Relaxed structures: Cu11Sb3 with Ag on 11 of 22 Cu sites and Zn on 3 of 6 Sb sites

The cell and atoms relaxed within their starting symmetry. The learned potential PET-MAD chose the sites of any additives.

The crystal (Ag11Cu11Sb3Zn3), relaxed in r2SCAN:
28
Lattice="5.8695 -0.3224 0.0076 0.3159 5.9391 0.0086 1.5094 1.3779 12.3848" pbc="T T T"
Ag 2.265 2.123 1.548
Ag 5.286 1.964 1.568
Ag 5.436 4.87 1.585
Ag 2.423 5.033 1.555
Sb 0.793 0.709 3.722
Sb 3.822 3.483 3.727
Ag 3.693 0.52 3.754
Ag 0.928 3.668 3.812
Ag 5.224 1.936 5.796
Cu 2.286 2.067 5.782
Ag 5.381 4.887 5.931
Ag 2.454 5.083 5.899
Cu 6.863 3.164 7.473
Cu 3.717 3.33 7.493
Cu 6.963 6.444 7.514
Cu 3.962 6.618 7.481
Zn 5.368 4.839 8.682
Cu 2.448 5.081 8.704
Cu 5.223 1.965 8.931
Zn 2.277 2.045 9.019
Cu 6.846 3.479 10.213
Cu 3.758 3.645 10.219
Cu 6.915 6.123 10.21
Cu 3.972 6.293 10.202
Sb 5.215 1.916 11.78
Ag 2.271 2.049 11.873
Zn 2.432 5.06 11.932
Ag 5.37 4.869 11.979
